Relaxed surfaces of Au2Pd5O8 (P21/c)

Miller indices refer to the conventional cell with roughly a = 6.8 Å, b = 8.6 Å, c = 6.9 Å, beta = 102.3°. A slab's termination, or an adsorbate's site, needn't be the most stable one. Unless it was free, the lattice is the bulk crystal's, which may come from another functional.

A (100) slab (8 Au, 32 O and 20 Pd atoms), relaxed in PBEsol:
60
Lattice="6.8481 0 0 0 8.5563 0 0 0 27.6728" pbc="T T F"
O 2.173 7.308 7.168
O 5.132 0.978 7.353
Pd 3.751 8.269 7.407
O 3.151 5.248 8.736
Au 4.925 6.218 8.68
Au 1.495 6.455 8.773
O 3.087 1.18 8.941
Pd 4.906 2.045 8.912
Pd 1.432 2.316 8.927
O 6.57 3.202 8.858
O 6.56 7.408 8.877
O 0.996 1.07 10.537
O 4.484 3.226 10.523
Pd 2.755 4.27 10.456
Pd 6.175 4.309 10.453
O 1.048 5.368 10.466
Pd 6.14 8.547 10.536
Pd 2.748 0.092 10.595
O 4.426 7.611 10.652
O 5.815 5.404 12.145
O 5.808 1.093 12.207
Au 4.078 2.13 12.234
Au 0.652 2.204 12.218
O 2.38 3.252 12.16
Pd 0.671 6.453 12.167
Pd 4.105 6.487 12.23
O 2.375 7.519 12.228
Pd 5.434 4.312 13.807
O 3.734 5.337 13.795
O 0.277 7.527 13.799
Pd 1.961 0.034 13.866
O 3.661 1.059 13.877
O 0.27 3.249 13.874
Pd 3.29 2.209 15.442
O 5.02 3.24 15.445
Au 3.317 6.408 15.439
O 1.58 1.126 15.528
Pd 6.724 2.175 15.506
O 1.587 5.371 15.465
Au 6.743 6.483 15.455
O 5.015 7.53 15.513
O 2.969 3.333 17.021
Pd 1.255 4.268 17.137
Pd 4.647 4.37 17.077
O 6.399 5.348 17.136
Pd 1.219 0.03 17.22
O 6.347 1.09 17.207
O 2.911 7.504 17.15
Pd 4.639 8.549 17.217
O 4.308 5.459 18.732
Pd 5.963 6.594 18.745
O 0.834 3.13 18.796
Pd 2.489 6.323 18.761
O 0.825 7.48 18.815
O 4.244 0.969 18.937
Au 5.9 2.177 18.9
Au 2.47 1.939 18.993
Pd 3.644 3.991 20.266
O 2.263 5.256 20.32
O 5.222 3.03 20.505

A (100) slab (8 Au, 32 O and 20 Pd atoms), relaxed in PBEsol with the first 30 atoms held:
60
Lattice="6.8481 0 0 0 8.5563 0 0 0 26.0155" pbc="T T F"
Pd 2.705 0 10.502
Pd 6.129 0 10.502
O 0.996 1.074 10.507
O 4.42 3.205 10.507
Pd 2.705 4.278 10.502
Pd 6.129 4.278 10.502
O 0.99 5.352 10.498
O 4.414 7.483 10.498
O 5.789 1.061 12.177
Au 4.059 2.096 12.207
Au 0.635 2.182 12.207
O 2.365 3.217 12.177
O 5.796 5.353 12.179
Pd 0.656 6.418 12.189
Pd 4.081 6.417 12.189
O 2.372 7.481 12.179
Pd 1.985 0 13.836
Pd 5.409 4.278 13.836
O 3.725 5.337 13.808
O 0.301 7.498 13.808
O 3.67 1.059 13.865
O 0.246 3.22 13.865
O 1.599 1.075 15.494
Pd 3.314 2.139 15.484
Pd 6.738 2.14 15.484
O 5.023 3.203 15.494
O 1.606 5.339 15.496
Au 3.336 6.374 15.465
Au 6.76 6.461 15.465
O 5.03 7.495 15.496
O 5.462 5.495 7.14
O 2.038 7.339 7.14
O 4.957 1.149 7.184
O 1.533 3.129 7.184
Pd 0.119 4.378 7.249
Pd 3.543 8.456 7.249
O 2.996 1.075 8.841
Pd 4.736 2.095 8.819
Pd 1.312 2.183 8.819
O 6.42 3.203 8.841
O 3.114 5.326 8.832
Au 4.857 6.367 8.78
Au 1.432 6.468 8.78
O 6.538 7.508 8.832
O 6.385 0.995 17.08
O 2.961 3.283 17.08
O 6.388 5.325 17.144
O 2.964 7.51 17.144
Pd 4.681 0.011 17.19
Pd 1.257 4.267 17.19
Pd 4.633 4.326 17.159
Pd 1.208 8.508 17.159
Pd 2.436 6.251 18.71
Pd 5.86 6.583 18.71
O 4.204 5.45 18.759
O 0.78 7.385 18.759
O 4.304 1.08 18.875
Au 2.485 1.929 18.927
Au 5.909 2.349 18.927
O 0.88 3.199 18.875

A (110) slab (8 Au, 32 O and 20 Pd atoms), relaxed in PBEsol with the first 30 atoms held:
60
Lattice="6.8481 0 0 1.4387 10.8478 0 0 0 23.5058" pbc="T T F"
O 4.483 0.542 9.765
O 3.178 3.281 9.76
O 1.818 5.956 9.777
O 7.297 8.673 9.777
Au 2.789 1.444 10.43
Au 6.213 1.376 10.377
Pd 4.863 4.099 10.433
Au 6.936 6.753 10.437
Pd 2.158 9.523 10.433
Pd 5.582 9.523 10.433
Au 3.512 6.822 10.49
O 1.059 2.242 11.09
O 6.547 4.917 11.106
O 5.243 7.656 11.102
O 3.867 10.372 11.09
O 5.853 1.206 12.4
O 4.477 3.928 12.401
O 3.123 6.621 12.435
O 1.825 9.34 12.417
Pd 2.768 4.774 13.048
Pd 6.192 4.773 13.047
Pd 0.719 2.049 13.063
Pd 4.143 2.049 13.063
Pd 1.439 7.473 13.063
Pd 3.534 10.174 13.079
Pd 6.958 10.173 13.078
O 3.81 0.171 13.725
O 2.434 2.893 13.727
O 1.053 5.607 13.71
O 6.602 8.326 13.692
O 4.471 10.669 7.143
O 1.856 2.623 7.222
O 7.324 5.328 7.164
O 5.971 8.016 7.16
Pd 7.652 8.754 7.743
Pd 3.47 3.48 7.81
Pd 2.11 6.14 7.78
Pd 5.647 6.174 7.836
Pd 1.505 0.732 7.851
Pd 7.027 3.481 7.869
Pd 4.284 8.901 7.852
O 6.67 1.615 8.439
O 2.498 9.67 8.441
O 5.252 4.291 8.45
O 3.885 6.984 8.459
O 3.198 9.955 15.037
O 0.33 1.939 15.078
O 5.863 4.563 15.084
O 4.502 7.254 15.144
Pd 3.364 0.085 15.733
Au 5.409 2.659 15.735
Pd 4.097 5.394 15.727
Au 2.763 8.11 15.718
Pd 0.771 5.395 15.759
Au 6.277 7.995 15.758
Au 1.975 2.767 15.972
O 2.414 6.223 16.396
O 7.915 8.753 16.437
O 4.852 0.945 16.459
O 3.749 3.565 16.501

A (011) slab (8 Au, 32 O and 20 Pd atoms), relaxed in PBEsol with the first 30 atoms held:
60
Lattice="6.8216 0 0 -1.4442 10.8637 0 0 0 23.5551" pbc="T T F"
O 1.702 0.823 9.79
O 3.046 3.553 9.801
O 4.398 6.281 9.823
O -1.05 8.986 9.778
Pd 0.608 8.131 10.439
Au 4.07 8.188 10.442
Pd 3.411 0 10.46
Au 1.308 2.676 10.479
Pd 4.77 2.732 10.482
Pd 2.689 5.432 10.46
O 6.427 1.878 11.143
O 0.98 4.583 11.098
O 2.331 7.311 11.12
O 3.675 10.041 11.131
O 3.054 0.188 12.443
O 5.705 5.642 12.447
O 0.257 8.324 12.412
O 4.398 2.926 12.456
Pd 2.689 2.062 13.097
Pd 6.1 2.062 13.097
Au 0.586 4.806 13.062
Pd 4.047 4.795 13.118
Pd 1.967 7.494 13.097
Pd 5.377 7.494 13.097
Pd -0.114 10.193 13.076
Au 3.348 10.182 13.131
O 0.979 1.199 13.737
O 5.05 9.346 13.746
O 2.324 3.937 13.75
O 3.676 6.665 13.781
O 0.335 1.476 7.08
O 1.766 4.182 7.112
O 3.092 6.918 7.168
O 4.412 9.631 7.2
Au 2.034 0.636 7.638
Au 4.807 6.063 7.697
Pd 5.518 0.627 7.829
Pd 0.059 3.338 7.751
Pd 3.399 3.378 7.766
Pd 1.417 6.03 7.797
Pd -0.769 8.809 7.799
Pd 2.745 8.766 7.851
O -0.304 5.199 8.276
O 0.987 7.924 8.442
O 5.136 2.532 8.46
O 2.319 10.666 8.451
O 5.736 2.237 15.069
O 0.281 4.983 15.066
O 1.627 7.651 15.087
O 2.939 10.434 15.091
Pd 1.195 9.573 15.642
Pd 0.623 1.402 15.722
Au 3.977 1.468 15.693
Au -0.15 6.854 15.743
Pd 1.939 4.053 15.773
Pd 3.389 6.844 15.776
O 2.273 0.571 16.335
O -0.344 8.693 16.404
O 3.429 3.175 16.484
O 4.996 6.208 16.481

A (010) slab (8 Au, 32 O and 20 Pd atoms), relaxed in PBEsol:
60
Lattice="6.8216 0 0 -1.4442 6.694 0 0 0 31.3918" pbc="T T F"
O 3.181 2.789 7.354
Pd 1.497 1.864 7.536
Au 4.879 1.94 7.546
O 6.566 1.068 7.67
O 0.368 6.664 8.227
O 2.634 5.132 8.34
Pd 2.71 3.48 9.236
Pd -1.342 6.602 9.209
Pd 1.996 6.636 9.263
O 5.176 0.01 10.319
O 3.028 1.693 10.312
O -1.079 5.048 10.403
O 1.032 3.403 10.454
Pd 4.769 1.689 11.376
Pd 4.064 5.056 11.414
Au 1.335 1.704 11.479
Au 0.587 5.045 11.465
O 1.724 0.039 12.539
O 6.429 1.705 12.485
O 4.4 3.367 12.474
O 2.353 5.053 12.512
Pd 3.439 0.04 13.575
Pd -0.72 3.349 13.551
Pd 2.709 3.376 13.569
O 5.155 0.057 14.623
O 3.075 1.712 14.646
O 0.992 3.345 14.635
O -1.031 5.016 14.602
Au 4.098 5.063 15.648
Pd 1.349 1.68 15.712
Au 4.82 1.716 15.744
Pd 0.627 5.027 15.68
O 2.353 5.059 16.746
O -0.309 1.669 16.789
O 4.433 3.404 16.769
O 0.27 6.692 16.757
Pd 0.002 0.002 17.841
Pd 3.431 0.029 17.823
Pd 2.717 3.387 17.817
O 5.122 0.02 18.918
O 3.075 1.706 18.88
O 1.002 3.386 18.853
O 5.707 5.052 18.907
Au 1.309 1.698 19.927
Au 0.613 5.051 19.913
Pd 4.786 1.709 19.978
Pd 4.047 5.036 20.016
O 1.754 0.056 20.937
O -0.357 1.701 20.989
O 4.453 3.357 21.073
O 2.306 5.04 21.08
Pd 2.718 3.289 22.129
Pd 3.432 0.133 22.156
Pd -0.62 3.255 22.183
O 3.356 1.785 23.051
O 1.09 3.317 23.165
O 5.844 4.415 23.721
Au 4.157 5.287 23.846
Pd 0.775 5.211 23.856
O 2.459 6.136 24.037
